Relaxed structures from a DFT study of a free-standing (001) film of 2 cation layers cut from polar orthorhombic (Pca21) Hf0.5Zr0.5O2; polar axis c, Hf and Zr in alternate planes, 1×2 cell, with 1 × (O²⁻ added on the positive face and O²⁻ taken off on the negative face) per 53 Å² cell, faces named by its polarization as cut

They can include metastable forms, forms that only their symmetry keeps from distorting, and reference structures, such as a clean host or a free molecule. Many lattices were held, and may come from another functional. Learned potentials proposed many of the starting structures, and made any amorphous part.

A film (4 Hf, 16 O and 4 Zr atoms), relaxed in r2SCAN+rVV10:
24
Lattice="5.0381 0 0 -0.0032 10.4978 0 0 0 19" pbc="T T F"
O 2.731 8.953 6.983
O 3.021 1.312 7.108
O 4.83 6.391 7.271
O 0.181 3.569 7.631
Hf 1.911 10.352 8.021
Zr 3.854 7.82 8.126
Zr 3.72 2.583 8.395
Hf 0.719 5.236 8.593
O 0.268 9.266 8.556
O 2.284 6.575 9
O 2.421 4.008 9.238
O 2.292 1.333 9.506
O 2.73 9.335 9.668
O 4.753 6.861 9.902
O 4.766 1.699 10.043
O 4.963 4.384 10.282
Zr 1.121 8.204 10.53
Hf 3.204 5.53 10.662
Hf 3.622 0.295 10.885
Zr 1.489 2.733 10.864
O 0.028 9.539 11.487
O 2.318 7.089 11.591
O 2.397 4.174 11.828
O 2.417 1.328 12.017

A film (4 Hf, 16 O and 4 Zr atoms), relaxed in r2SCAN+rVV10:
24
Lattice="5.0381 0 0 -0.0032 10.4978 0 0 0 18.4" pbc="T T F"
O 0.099 1.295 6.994
O 0.093 4.162 6.994
O 2.309 6.544 6.993
O 2.311 9.41 6.994
Hf 1.206 0.103 8.062
Zr 4.326 2.726 8.072
Hf 1.203 5.351 8.062
Zr 3.118 7.975 8.072
O 2.688 1.42 8.746
O 2.685 4.033 8.746
O 4.759 6.668 8.746
O 4.759 9.282 8.746
O 0.169 1.42 9.654
O 0.166 4.033 9.654
O 2.24 6.669 9.654
O 2.24 9.282 9.655
Hf 3.725 0.103 10.338
Zr 1.807 2.726 10.328
Hf 3.722 5.351 10.338
Zr 0.599 7.975 10.328
O 2.619 1.295 11.406
O 2.612 4.162 11.406
O 4.829 6.544 11.407
O 4.831 9.411 11.406

A film (4 Hf, 16 O and 4 Zr atoms), relaxed in r2SCAN+rVV10:
24
Lattice="5.0381 0 0 -0.0032 10.4978 0 0 0 19.3" pbc="T T F"
O 2.162 3.881 6.999
O 2.249 0.762 7.234
O 2.591 6.889 7.253
Zr 3.036 2.384 7.991
Hf 1.701 5.382 8.162
O 4.873 1.742 8.292
O 0.361 8.762 8.447
Hf 1.01 0.189 8.63
O 4.807 5.751 8.619
Zr 3.749 7.668 8.613
O 2.736 4.028 9.508
O 2.686 9.356 9.454
O 2.296 1.443 9.792
O 2.342 6.613 9.845
Hf 4.022 5.282 10.669
Zr 1.28 8.3 10.685
O 0.221 10.217 10.68
O 4.666 7.208 10.85
O 0.16 3.73 11.008
Hf 3.33 0.088 11.137
Zr 1.997 3.088 11.31
O 2.437 9.079 12.046
O 2.784 4.709 12.066
O 2.87 1.589 12.301

A film (4 Hf, 16 O and 4 Zr atoms), relaxed in r2SCAN+rVV10:
24
Lattice="5.0381 0 0 -0.0032 10.4978 0 0 0 18.8" pbc="T T F"
O 2.238 3.381 6.992
O 4.95 8.992 6.978
O 4.984 4.587 7.083
O 2.627 6.468 7.124
Zr 3.955 3.067 7.689
Zr 3.809 7.712 8.015
Hf 1.562 5.092 8.077
Hf 0.785 10.304 8.147
O 4.295 1.1 8.206
O 2.435 9.187 8.642
O 0.313 6.657 8.934
O 3.178 4.112 9.257
O 1.774 1.267 9.43
O 4.965 9.367 9.689
O 0.687 4.179 9.92
O 2.909 6.786 9.859
Hf 3.325 0.161 10.128
Zr 1.396 7.986 10.499
Hf 4.327 5.525 10.627
Zr 2.262 3.084 10.79
O 3.693 1.754 11.202
O 2.411 9.433 11.359
O 0.363 6.81 11.66
O 3.121 4.489 11.822

A film (4 Hf, 16 O and 4 Zr atoms), relaxed in r2SCAN+rVV10:
24
Lattice="5.0381 0 0 -0.0032 10.4978 0 0 0 19" pbc="T T F"
O 2.234 1.135 6.999
O 1.893 3.981 7.129
O 0.223 9.074 7.296
O 4.802 6.217 7.66
Zr 3.08 2.548 7.968
Hf 1.168 0.001 8.211
Hf 1.255 5.245 8.464
O 4.709 1.378 8.589
Zr 4.285 7.92 8.571
O 2.724 9.286 9.019
O 2.541 6.656 9.255
O 2.71 4.025 9.5
O 2.269 1.501 9.675
O 0.25 9.551 9.931
O 0.23 4.381 10.066
O 5.017 7.04 10.31
Hf 3.883 0.399 10.484
Hf 3.528 5.438 10.8
Zr 1.808 8.217 10.755
Zr 1.401 2.966 10.942
O 4.956 1.705 11.487
O 2.71 9.786 11.609
O 2.597 6.83 11.856
O 2.643 4.025 12.001
